Relaxed structures from a DFT study of these cases:
- a 2-atom Ru cluster on TiN(111), with a full layer of O in the places of the next N
- a single Ru adatom on TiN(111), with a full layer of O in the places of the next N
- a 3-atom Ru cluster on TiN(111), with a full layer of O in the places of the next N
- a 4-atom Ru cluster on TiN(111), with a full layer of O in the places of the next N
- a 5-atom Ru cluster on TiN(111), with a full layer of O in the places of the next N
- a 6-atom Ru cluster on TiN(111), with a full layer of O in the places of the next N

They can include metastable forms and reference structures, such as a clean host or a free molecule. Learned potentials proposed many of the starting structures, and made any amorphous part.

A slab (N36O24Ru6Ti48, net moment 4.5 μB), relaxed in r2SCAN+rVV10 with the first 48 atoms held:
114
Lattice="10.3475 0 0 -5.1737 8.9612 0 0 0 27.7" pbc="T T F"
O 1.725 0 2
O 6.898 0 2
O -0.862 1.494 2
O 4.311 1.494 2
O 1.725 2.987 2
O 6.898 2.987 2
O -0.862 4.481 2
O 4.311 4.481 2
O -3.449 5.974 2
O 1.725 5.974 2
O -0.862 7.468 2
O 4.311 7.468 2
Ti 3.449 0 2.95
Ti 8.623 0 2.95
Ti 0.862 1.494 2.95
Ti 6.036 1.494 2.95
Ti -1.725 2.987 2.95
Ti 3.449 2.987 2.95
Ti 0.862 4.481 2.95
Ti 6.036 4.481 2.95
Ti -1.725 5.974 2.95
Ti 3.449 5.974 2.95
Ti -4.312 7.468 2.95
Ti 0.862 7.468 2.95
N 0 0 4.17
N 5.174 0 4.17
N 2.587 1.494 4.17
N 7.761 1.494 4.17
N 0 2.987 4.17
N 5.174 2.987 4.17
N -2.587 4.481 4.17
N 2.587 4.481 4.17
N 0 5.974 4.17
N 5.174 5.974 4.17
N -2.587 7.468 4.17
N 2.587 7.468 4.17
Ti 1.725 0 5.389
Ti 6.898 0 5.389
Ti -0.862 1.494 5.389
Ti 4.311 1.494 5.389
Ti 1.725 2.987 5.389
Ti 6.898 2.987 5.389
Ti -0.862 4.481 5.389
Ti 4.311 4.481 5.389
Ti -3.449 5.974 5.389
Ti 1.725 5.974 5.389
Ti -0.862 7.468 5.389
Ti 4.311 7.468 5.389
N 3.447 0.004 6.612
N 8.62 0.004 6.613
N 0.862 1.495 6.616
N 6.04 1.497 6.614
N -1.72 2.982 6.615
N 3.452 2.99 6.614
N 0.862 4.481 6.615
N 6.041 4.477 6.616
N -1.725 5.974 6.613
N 3.448 5.976 6.613
N -4.309 7.47 6.608
N 0.858 7.473 6.612
Ti 5.166 0.013 7.847
Ti 2.586 1.51 7.836
Ti 0.01 2.99 7.848
Ti 5.173 2.984 7.833
Ti -2.578 4.47 7.838
Ti 2.582 4.48 7.849
Ti 0.007 5.981 7.837
Ti 5.184 5.973 7.821
Ti -2.584 7.467 7.826
Ti 2.579 7.469 7.822
Ti 5.164 8.957 7.839
Ti 7.764 1.497 7.856
N 4.329 7.496 9.048
N 6.907 0.001 9.067
N 4.321 1.485 9.066
N 9.474 1.5 9.069
N 1.726 2.982 9.07
N 6.895 2.985 9.078
N -0.872 4.475 9.066
N 4.328 4.477 9.052
N 1.72 5.987 9.053
N 6.888 5.978 9.059
N -0.865 7.458 9.052
N -3.45 8.95 9.054
Ti 0.836 1.478 10.242
Ti 3.469 2.945 10.222
Ti 0.844 4.479 10.228
Ti 3.489 6.045 10.187
Ti 8.632 0.027 10.303
Ti 6.052 1.481 10.301
Ti 8.611 2.988 10.317
Ti 6.05 4.493 10.289
Ti -1.763 5.971 10.265
Ti -4.305 7.472 10.338
Ti 0.856 7.495 10.253
Ti -1.692 8.921 10.266
O 2.651 4.552 11.167
O 5.174 5.978 11.244
O 2.554 1.403 11.308
O 7.761 1.488 11.271
O -2.583 4.481 11.261
O -0.056 5.996 11.313
O -2.598 7.463 11.258
O 5.178 8.944 11.265
O -0.011 8.96 11.266
O -0.003 2.977 11.379
O 5.198 2.976 11.395
O 2.578 7.472 11.362
Ru 0.956 3.445 13.148
Ru 2.924 4.723 13.088
Ru 4.237 2.938 13.216
Ru 2.376 1.633 13.292
Ru 0.16 5.681 13.326
Ru 2.259 6.887 13.382

A slab (N36O24Ru6Ti48, net moment 0.9 μB), relaxed in r2SCAN+rVV10 with the first 48 atoms held:
114
Lattice="10.3475 0 0 -5.1737 8.9612 0 0 0 27.7" pbc="T T F"
O 1.725 0 2
O 6.898 0 2
O -0.862 1.494 2
O 4.311 1.494 2
O 1.725 2.987 2
O 6.898 2.987 2
O -0.862 4.481 2
O 4.311 4.481 2
O -3.449 5.974 2
O 1.725 5.974 2
O -0.862 7.468 2
O 4.311 7.468 2
Ti 3.449 0 2.95
Ti 8.623 0 2.95
Ti 0.862 1.494 2.95
Ti 6.036 1.494 2.95
Ti -1.725 2.987 2.95
Ti 3.449 2.987 2.95
Ti 0.862 4.481 2.95
Ti 6.036 4.481 2.95
Ti -1.725 5.974 2.95
Ti 3.449 5.974 2.95
Ti -4.312 7.468 2.95
Ti 0.862 7.468 2.95
N 0 0 4.17
N 5.174 0 4.17
N 2.587 1.494 4.17
N 7.761 1.494 4.17
N 0 2.987 4.17
N 5.174 2.987 4.17
N -2.587 4.481 4.17
N 2.587 4.481 4.17
N 0 5.974 4.17
N 5.174 5.974 4.17
N -2.587 7.468 4.17
N 2.587 7.468 4.17
Ti 1.725 0 5.389
Ti 6.898 0 5.389
Ti -0.862 1.494 5.389
Ti 4.311 1.494 5.389
Ti 1.725 2.987 5.389
Ti 6.898 2.987 5.389
Ti -0.862 4.481 5.389
Ti 4.311 4.481 5.389
Ti -3.449 5.974 5.389
Ti 1.725 5.974 5.389
Ti -0.862 7.468 5.389
Ti 4.311 7.468 5.389
N 3.444 0 6.614
N 0.856 1.492 6.61
N 6.036 1.495 6.606
N -1.725 2.987 6.615
N 3.449 2.987 6.608
N 0.861 4.48 6.614
N 6.042 4.481 6.613
N -1.724 5.976 6.617
N 3.454 5.972 6.608
N -4.309 7.471 6.614
N 0.862 7.465 6.613
N 3.45 8.958 6.608
Ti 5.171 0.003 7.814
Ti 10.342 0.004 7.845
Ti 2.571 1.498 7.828
Ti 7.758 1.48 7.829
Ti 0 2.99 7.833
Ti 5.172 2.985 7.82
Ti -2.573 4.486 7.84
Ti 2.589 4.487 7.832
Ti 5.181 5.973 7.836
Ti -2.585 7.461 7.839
Ti 2.59 7.458 7.821
Ti -0.004 5.966 7.85
N 6.91 0.025 9.049
N 4.307 4.473 9.047
N 1.736 5.977 9.049
N -0.854 1.485 9.062
N 4.321 1.487 9.052
N 1.726 2.971 9.054
N 6.89 2.978 9.054
N -0.875 4.49 9.08
N -3.45 5.976 9.079
N -0.879 7.468 9.067
N 4.307 7.475 9.061
N -3.451 8.958 9.067
Ti 8.628 2.949 10.228
Ti 0.877 4.453 10.201
Ti 3.471 5.979 10.241
Ti 0.885 7.529 10.185
Ti 3.458 0.027 10.275
Ti 8.637 0.017 10.297
Ti 0.876 1.471 10.304
Ti 6.04 1.5 10.334
Ti 3.464 2.954 10.255
Ti 5.981 4.488 10.261
Ti -1.78 5.977 10.317
Ti 6.003 7.471 10.282
O 5.177 0.004 11.242
O 0.059 6.031 11.195
O 10.337 0.005 11.263
O 2.586 1.507 11.253
O 7.747 1.489 11.264
O 5.173 2.976 11.253
O 2.63 4.442 11.3
O 7.691 4.383 11.302
O 5.176 5.966 11.265
O 0.006 2.975 11.365
O 2.591 7.464 11.362
O -2.641 7.555 11.366
Ru 0.057 6.326 13.129
Ru -2.129 6.64 13.126
Ru 0.008 3.909 13.207
Ru -2.219 4.247 13.292
Ru 2.281 4.48 13.326
Ru 2.246 6.893 13.355

A slab (N36O24Ru6Ti48, net moment 0.1 μB), relaxed in r2SCAN+rVV10 with the first 48 atoms held:
114
Lattice="10.3475 0 0 -5.1737 8.9612 0 0 0 27.7" pbc="T T F"
O 1.725 0 2
O 6.898 0 2
O -0.862 1.494 2
O 4.311 1.494 2
O 1.725 2.987 2
O 6.898 2.987 2
O -0.862 4.481 2
O 4.311 4.481 2
O -3.449 5.974 2
O 1.725 5.974 2
O -0.862 7.468 2
O 4.311 7.468 2
Ti 3.449 0 2.95
Ti 8.623 0 2.95
Ti 0.862 1.494 2.95
Ti 6.036 1.494 2.95
Ti -1.725 2.987 2.95
Ti 3.449 2.987 2.95
Ti 0.862 4.481 2.95
Ti 6.036 4.481 2.95
Ti -1.725 5.974 2.95
Ti 3.449 5.974 2.95
Ti -4.312 7.468 2.95
Ti 0.862 7.468 2.95
N 0 0 4.17
N 5.174 0 4.17
N 2.587 1.494 4.17
N 7.761 1.494 4.17
N 0 2.987 4.17
N 5.174 2.987 4.17
N -2.587 4.481 4.17
N 2.587 4.481 4.17
N 0 5.974 4.17
N 5.174 5.974 4.17
N -2.587 7.468 4.17
N 2.587 7.468 4.17
Ti 1.725 0 5.389
Ti 6.898 0 5.389
Ti -0.862 1.494 5.389
Ti 4.311 1.494 5.389
Ti 1.725 2.987 5.389
Ti 6.898 2.987 5.389
Ti -0.862 4.481 5.389
Ti 4.311 4.481 5.389
Ti -3.449 5.974 5.389
Ti 1.725 5.974 5.389
Ti -0.862 7.468 5.389
Ti 4.311 7.468 5.389
N 8.627 0.002 6.608
N 0.865 1.497 6.611
N 6.036 1.494 6.611
N -1.724 2.991 6.609
N 3.45 2.987 6.611
N 0.863 4.485 6.608
N 6.034 4.478 6.611
N -1.73 5.974 6.612
N 3.453 5.976 6.608
N 0.864 7.472 6.611
N 6.037 7.462 6.612
N -1.727 8.958 6.611
Ti 5.164 0.008 7.835
Ti 2.599 1.49 7.835
Ti 7.768 1.496 7.823
Ti 0.001 2.996 7.817
Ti 5.171 2.981 7.832
Ti 2.587 4.488 7.824
Ti 7.751 4.481 7.835
Ti -0.007 5.979 7.816
Ti 5.177 5.964 7.841
Ti -2.586 7.471 7.839
Ti 2.596 7.47 7.813
Ti -5.163 8.96 7.819
N 1.715 2.997 9.045
N 1.738 8.96 9.045
N 4.311 1.49 9.065
N 9.467 1.495 9.054
N 6.905 2.995 9.065
N -0.861 4.476 9.065
N 4.316 4.492 9.064
N -3.446 5.979 9.072
N 1.735 5.959 9.053
N -0.868 7.464 9.059
N 4.306 7.466 9.066
N -3.452 8.956 9.061
Ti 0.811 1.484 10.23
Ti 6.052 1.51 10.236
Ti 3.446 3.017 10.214
Ti 0.88 7.422 10.223
Ti 8.615 2.987 10.322
Ti 0.859 4.474 10.315
Ti 6.048 4.497 10.292
Ti -1.718 5.955 10.276
Ti 3.456 5.967 10.326
Ti 6.017 7.463 10.277
Ti -1.738 8.958 10.25
Ti 3.446 8.954 10.315
O 0 0.008 11.249
O 2.512 1.545 11.249
O 0.083 8.923 11.23
O 7.766 1.486 11.257
O 0.006 2.989 11.251
O 2.575 4.48 11.26
O 7.764 4.472 11.259
O 0.007 5.981 11.251
O 5.166 5.972 11.259
O 2.582 7.472 11.255
O 5.188 3.005 11.359
O -2.605 7.438 11.377
Ru -2.081 8.276 13.228
Ru 2.653 1.683 13.299
Ru 4.848 2.136 13.261
Ru 0.104 8.726 13.287
Ru 2.834 0.519 15.274
Ru 5.092 0.939 15.287

A slab (N36O24Ru6Ti48, net moment 1.3 μB), relaxed in RPBE with the first 48 atoms held:
114
Lattice="10.3475 0 0 -5.1737 8.9612 0 0 0 27.7" pbc="T T F"
O 1.725 0 2
O 6.898 0 2
O -0.862 1.494 2
O 4.311 1.494 2
O 1.725 2.987 2
O 6.898 2.987 2
O -0.862 4.481 2
O 4.311 4.481 2
O -3.449 5.974 2
O 1.725 5.974 2
O -0.862 7.468 2
O 4.311 7.468 2
Ti 3.449 0 2.95
Ti 8.623 0 2.95
Ti 0.862 1.494 2.95
Ti 6.036 1.494 2.95
Ti -1.725 2.987 2.95
Ti 3.449 2.987 2.95
Ti 0.862 4.481 2.95
Ti 6.036 4.481 2.95
Ti -1.725 5.974 2.95
Ti 3.449 5.974 2.95
Ti -4.312 7.468 2.95
Ti 0.862 7.468 2.95
N 0 0 4.17
N 5.174 0 4.17
N 2.587 1.494 4.17
N 7.761 1.494 4.17
N 0 2.987 4.17
N 5.174 2.987 4.17
N -2.587 4.481 4.17
N 2.587 4.481 4.17
N 0 5.974 4.17
N 5.174 5.974 4.17
N -2.587 7.468 4.17
N 2.587 7.468 4.17
Ti 1.725 0 5.389
Ti 6.898 0 5.389
Ti -0.862 1.494 5.389
Ti 4.311 1.494 5.389
Ti 1.725 2.987 5.389
Ti 6.898 2.987 5.389
Ti -0.862 4.481 5.389
Ti 4.311 4.481 5.389
Ti -3.449 5.974 5.389
Ti 1.725 5.974 5.389
Ti -0.862 7.468 5.389
Ti 4.311 7.468 5.389
N 3.444 0.001 6.647
N 0.855 1.494 6.647
N 6.036 1.494 6.641
N -1.724 2.987 6.648
N 3.447 2.986 6.644
N 0.861 4.479 6.645
N 6.039 4.481 6.644
N -1.724 5.977 6.645
N 3.453 5.972 6.642
N -4.312 7.47 6.645
N 0.863 7.466 6.643
N 3.452 8.959 6.645
Ti 0.002 0.001 7.903
Ti 5.169 0.002 7.872
Ti 2.57 1.496 7.891
Ti 7.759 1.483 7.888
Ti 0 2.993 7.891
Ti 5.171 2.987 7.875
Ti -2.576 4.486 7.886
Ti 2.584 4.487 7.888
Ti -0.002 5.969 7.9
Ti 5.182 5.973 7.896
Ti -2.588 7.461 7.882
Ti 2.588 7.459 7.876
N 1.72 -0.001 9.149
N 6.91 0.022 9.124
N -0.856 1.485 9.143
N 4.317 1.487 9.131
N 1.724 2.974 9.136
N 6.891 2.979 9.129
N -0.87 4.479 9.139
N 4.309 4.472 9.124
N 1.735 5.977 9.125
N 6.888 5.977 9.138
N -0.873 7.477 9.128
N 4.311 7.475 9.14
Ti 8.628 2.967 10.338
Ti 0.873 4.462 10.297
Ti -1.766 5.971 10.318
Ti 3.469 5.98 10.342
Ti 0.894 7.517 10.281
Ti 3.449 0.008 10.373
Ti 8.638 0.012 10.397
Ti 0.867 1.486 10.413
Ti 6.039 1.496 10.427
Ti 3.463 2.955 10.357
Ti 5.994 4.485 10.355
Ti 6.018 7.47 10.387
O 0.021 6.042 11.33
O 5.177 0.005 11.364
O 10.341 0.004 11.396
O 2.584 1.498 11.381
O 7.747 1.49 11.387
O 5.176 2.975 11.377
O 5.176 5.963 11.382
O -0.009 3.006 11.52
O 2.627 4.447 11.451
O 7.712 4.421 11.45
O 2.593 7.449 11.506
O -2.611 7.487 11.532
Ru 0.048 6.425 13.29
Ru -0.072 4.004 13.43
Ru -2.15 6.719 13.417
Ru -2.318 4.378 13.484
Ru 2.225 4.512 13.481
Ru 2.259 6.901 13.592

A slab (N36O24Ru6Ti48, net moment 1.4 μB), relaxed in PBEsol with the first 48 atoms held:
114
Lattice="10.3475 0 0 -5.1737 8.9612 0 0 0 27.7" pbc="T T F"
O 1.725 0 2
O 6.898 0 2
O -0.862 1.494 2
O 4.311 1.494 2
O 1.725 2.987 2
O 6.898 2.987 2
O -0.862 4.481 2
O 4.311 4.481 2
O -3.449 5.974 2
O 1.725 5.974 2
O -0.862 7.468 2
O 4.311 7.468 2
Ti 3.449 0 2.95
Ti 8.623 0 2.95
Ti 0.862 1.494 2.95
Ti 6.036 1.494 2.95
Ti -1.725 2.987 2.95
Ti 3.449 2.987 2.95
Ti 0.862 4.481 2.95
Ti 6.036 4.481 2.95
Ti -1.725 5.974 2.95
Ti 3.449 5.974 2.95
Ti -4.312 7.468 2.95
Ti 0.862 7.468 2.95
N 0 0 4.17
N 5.174 0 4.17
N 2.587 1.494 4.17
N 7.761 1.494 4.17
N 0 2.987 4.17
N 5.174 2.987 4.17
N -2.587 4.481 4.17
N 2.587 4.481 4.17
N 0 5.974 4.17
N 5.174 5.974 4.17
N -2.587 7.468 4.17
N 2.587 7.468 4.17
Ti 1.725 0 5.389
Ti 6.898 0 5.389
Ti -0.862 1.494 5.389
Ti 4.311 1.494 5.389
Ti 1.725 2.987 5.389
Ti 6.898 2.987 5.389
Ti -0.862 4.481 5.389
Ti 4.311 4.481 5.389
Ti -3.449 5.974 5.389
Ti 1.725 5.974 5.389
Ti -0.862 7.468 5.389
Ti 4.311 7.468 5.389
N 3.444 -0.001 6.6
N 0.855 1.494 6.599
N 6.037 1.496 6.593
N -1.723 2.987 6.603
N 3.447 2.987 6.596
N 0.86 4.48 6.603
N 6.04 4.481 6.6
N -1.722 5.975 6.603
N 3.453 5.972 6.597
N -4.311 7.47 6.599
N 0.863 7.464 6.598
N 3.453 8.958 6.597
Ti 0.002 0 7.824
Ti 5.172 0.005 7.792
Ti 2.572 1.497 7.809
Ti 7.76 1.481 7.811
Ti 0.002 2.994 7.816
Ti 5.17 2.986 7.797
Ti -2.575 4.484 7.816
Ti 2.583 4.485 7.812
Ti -0.001 5.968 7.828
Ti 5.184 5.975 7.818
Ti -2.589 7.458 7.811
Ti 2.59 7.46 7.802
N 1.72 -0.001 9.036
N 6.913 0.028 9.011
N -0.853 1.482 9.029
N 4.319 1.485 9.018
N 1.725 2.972 9.029
N 6.889 2.977 9.016
N -0.873 4.486 9.047
N 4.307 4.472 9.012
N 1.734 5.974 9.021
N 6.889 5.976 9.037
N -0.877 7.473 9.025
N 4.309 7.475 9.028
Ti 0.896 7.54 10.142
Ti 3.456 0.016 10.227
Ti 3.469 2.938 10.217
Ti 8.624 2.95 10.198
Ti 0.87 4.455 10.176
Ti 5.977 4.483 10.218
Ti -1.786 5.976 10.228
Ti 3.476 5.978 10.198
Ti 6.001 7.472 10.241
Ti 8.644 0.022 10.25
Ti 0.871 1.483 10.271
Ti 6.043 1.497 10.278
O 0.032 6.059 11.128
O 5.176 0.006 11.198
O 10.34 0.003 11.221
O 2.585 1.499 11.211
O 7.746 1.488 11.22
O 5.176 2.972 11.206
O 5.174 5.963 11.219
O -0.003 2.972 11.349
O 2.654 4.438 11.266
O 7.694 4.379 11.268
O -2.636 7.533 11.347
O 2.587 7.45 11.344
Ru 0.016 6.4 13.035
Ru -0.071 4.033 13.126
Ru -2.186 6.64 13.092
Ru -2.31 4.361 13.211
Ru 2.2 4.529 13.198
Ru 2.228 6.833 13.246

A slab (N36O24Ru6Ti48), relaxed in RPBE with the first 48 atoms held:
114
Lattice="10.3475 0 0 -5.1737 8.9612 0 0 0 27.7" pbc="T T F"
O 1.725 0 2
O 6.898 0 2
O -0.862 1.494 2
O 4.311 1.494 2
O 1.725 2.987 2
O 6.898 2.987 2
O -0.862 4.481 2
O 4.311 4.481 2
O -3.449 5.974 2
O 1.725 5.974 2
O -0.862 7.468 2
O 4.311 7.468 2
Ti 3.449 0 2.95
Ti 8.623 0 2.95
Ti 0.862 1.494 2.95
Ti 6.036 1.494 2.95
Ti -1.725 2.987 2.95
Ti 3.449 2.987 2.95
Ti 0.862 4.481 2.95
Ti 6.036 4.481 2.95
Ti -1.725 5.974 2.95
Ti 3.449 5.974 2.95
Ti -4.312 7.468 2.95
Ti 0.862 7.468 2.95
N 0 0 4.17
N 5.174 0 4.17
N 2.587 1.494 4.17
N 7.761 1.494 4.17
N 0 2.987 4.17
N 5.174 2.987 4.17
N -2.587 4.481 4.17
N 2.587 4.481 4.17
N 0 5.974 4.17
N 5.174 5.974 4.17
N -2.587 7.468 4.17
N 2.587 7.468 4.17
Ti 1.725 0 5.389
Ti 6.898 0 5.389
Ti -0.862 1.494 5.389
Ti 4.311 1.494 5.389
Ti 1.725 2.987 5.389
Ti 6.898 2.987 5.389
Ti -0.862 4.481 5.389
Ti 4.311 4.481 5.389
Ti -3.449 5.974 5.389
Ti 1.725 5.974 5.389
Ti -0.862 7.468 5.389
Ti 4.311 7.468 5.389
N 8.627 0.002 6.641
N 0.865 1.496 6.643
N 6.035 1.494 6.643
N -1.724 2.991 6.643
N 3.45 2.986 6.643
N 0.863 4.486 6.641
N 6.033 4.477 6.644
N -1.73 5.974 6.645
N 3.453 5.975 6.642
N 0.864 7.472 6.643
N 6.038 7.462 6.645
N -1.727 8.958 6.642
Ti 5.164 0.007 7.888
Ti 2.598 1.49 7.887
Ti 7.764 1.495 7.878
Ti 0.001 2.994 7.871
Ti 5.17 2.981 7.887
Ti 2.588 4.485 7.879
Ti 7.75 4.482 7.892
Ti -0.007 5.981 7.872
Ti 5.179 5.965 7.896
Ti -2.585 7.472 7.893
Ti 2.593 7.471 7.868
Ti -5.163 8.959 7.873
N 4.31 1.491 9.137
N 9.47 1.496 9.126
N 1.716 2.996 9.119
N 6.904 2.994 9.139
N -0.863 4.478 9.138
N 4.315 4.49 9.14
N -3.448 5.976 9.148
N 1.733 5.963 9.126
N -0.867 7.464 9.133
N 4.308 7.466 9.14
N -3.452 8.956 9.134
N 1.737 8.959 9.12
Ti 0.822 1.486 10.323
Ti 6.053 1.504 10.324
Ti 3.444 3.009 10.313
Ti 0.877 7.433 10.322
Ti -1.734 8.958 10.333
Ti 8.615 2.988 10.412
Ti 0.858 4.477 10.405
Ti 6.043 4.487 10.389
Ti -1.72 5.96 10.371
Ti 3.457 5.967 10.416
Ti 6.023 7.461 10.373
Ti 3.451 8.954 10.405
O -0.002 0.008 11.37
O 2.515 1.538 11.402
O 7.77 1.486 11.377
O 0.003 2.992 11.374
O 2.574 4.483 11.38
O 7.764 4.473 11.385
O 0.008 5.978 11.374
O 5.166 5.971 11.385
O 2.588 7.471 11.377
O 0.074 8.931 11.389
O 5.177 2.986 11.504
O -2.598 7.455 11.52
Ru -2.091 8.254 13.449
Ru 2.617 1.661 13.504
Ru 4.827 2.15 13.478
Ru 0.112 8.739 13.498
Ru 2.819 0.501 15.525
Ru 5.075 0.95 15.535

A slab (N36O24Ru6Ti48), relaxed in PBEsol with the first 48 atoms held:
114
Lattice="10.3475 0 0 -5.1737 8.9612 0 0 0 27.7" pbc="T T F"
O 1.725 0 2
O 6.898 0 2
O -0.862 1.494 2
O 4.311 1.494 2
O 1.725 2.987 2
O 6.898 2.987 2
O -0.862 4.481 2
O 4.311 4.481 2
O -3.449 5.974 2
O 1.725 5.974 2
O -0.862 7.468 2
O 4.311 7.468 2
Ti 3.449 0 2.95
Ti 8.623 0 2.95
Ti 0.862 1.494 2.95
Ti 6.036 1.494 2.95
Ti -1.725 2.987 2.95
Ti 3.449 2.987 2.95
Ti 0.862 4.481 2.95
Ti 6.036 4.481 2.95
Ti -1.725 5.974 2.95
Ti 3.449 5.974 2.95
Ti -4.312 7.468 2.95
Ti 0.862 7.468 2.95
N 0 0 4.17
N 5.174 0 4.17
N 2.587 1.494 4.17
N 7.761 1.494 4.17
N 0 2.987 4.17
N 5.174 2.987 4.17
N -2.587 4.481 4.17
N 2.587 4.481 4.17
N 0 5.974 4.17
N 5.174 5.974 4.17
N -2.587 7.468 4.17
N 2.587 7.468 4.17
Ti 1.725 0 5.389
Ti 6.898 0 5.389
Ti -0.862 1.494 5.389
Ti 4.311 1.494 5.389
Ti 1.725 2.987 5.389
Ti 6.898 2.987 5.389
Ti -0.862 4.481 5.389
Ti 4.311 4.481 5.389
Ti -3.449 5.974 5.389
Ti 1.725 5.974 5.389
Ti -0.862 7.468 5.389
Ti 4.311 7.468 5.389
N 3.448 -0.001 6.6
N 8.626 0.002 6.595
N 0.867 1.496 6.597
N 6.034 1.494 6.598
N -1.724 2.991 6.595
N 3.451 2.984 6.598
N 0.863 4.484 6.595
N 6.033 4.477 6.596
N -1.73 5.976 6.598
N 3.453 5.974 6.593
N -4.309 7.463 6.598
N 0.863 7.473 6.598
Ti 5.165 0.008 7.818
Ti 2.598 1.492 7.818
Ti 7.766 1.498 7.795
Ti 0 2.994 7.794
Ti 5.172 2.983 7.813
Ti 2.59 4.485 7.8
Ti 7.754 4.482 7.806
Ti -0.006 5.979 7.793
Ti 5.177 5.968 7.814
Ti -2.587 7.473 7.817
Ti 2.595 7.467 7.789
Ti -5.164 8.959 7.796
N 6.912 0.002 9.011
N 4.308 1.489 9.041
N 9.467 1.496 9.016
N 1.716 2.996 9.012
N 6.907 2.995 9.027
N -0.861 4.476 9.026
N 4.314 4.491 9.03
N -3.447 5.979 9.034
N 1.736 5.958 9.015
N -0.869 7.465 9.025
N 4.305 7.466 9.029
N -3.453 8.957 9.03
Ti 0.806 1.484 10.193
Ti 6.054 1.519 10.205
Ti 3.441 3.019 10.183
Ti 6.05 4.498 10.242
Ti -1.716 5.95 10.226
Ti 0.885 7.41 10.191
Ti 6.011 7.464 10.233
Ti -1.745 8.949 10.214
Ti 8.614 2.989 10.27
Ti 0.862 4.468 10.261
Ti 3.46 5.966 10.273
Ti 3.443 8.955 10.26
O 10.341 0.006 11.202
O 7.769 1.489 11.213
O 2.498 1.554 11.224
O -0.001 2.991 11.202
O -2.581 4.473 11.21
O 2.573 4.484 11.216
O 0.005 5.974 11.208
O 5.166 5.975 11.21
O 2.583 7.472 11.214
O 0.088 8.916 11.167
O 5.21 3.034 11.334
O -2.615 7.419 11.347
Ru 4.993 2.017 13.134
Ru -2.013 8.245 13.137
Ru 2.792 1.633 13.22
Ru 0.187 8.619 13.167
Ru 2.999 0.482 15.2
Ru 5.225 0.829 15.167
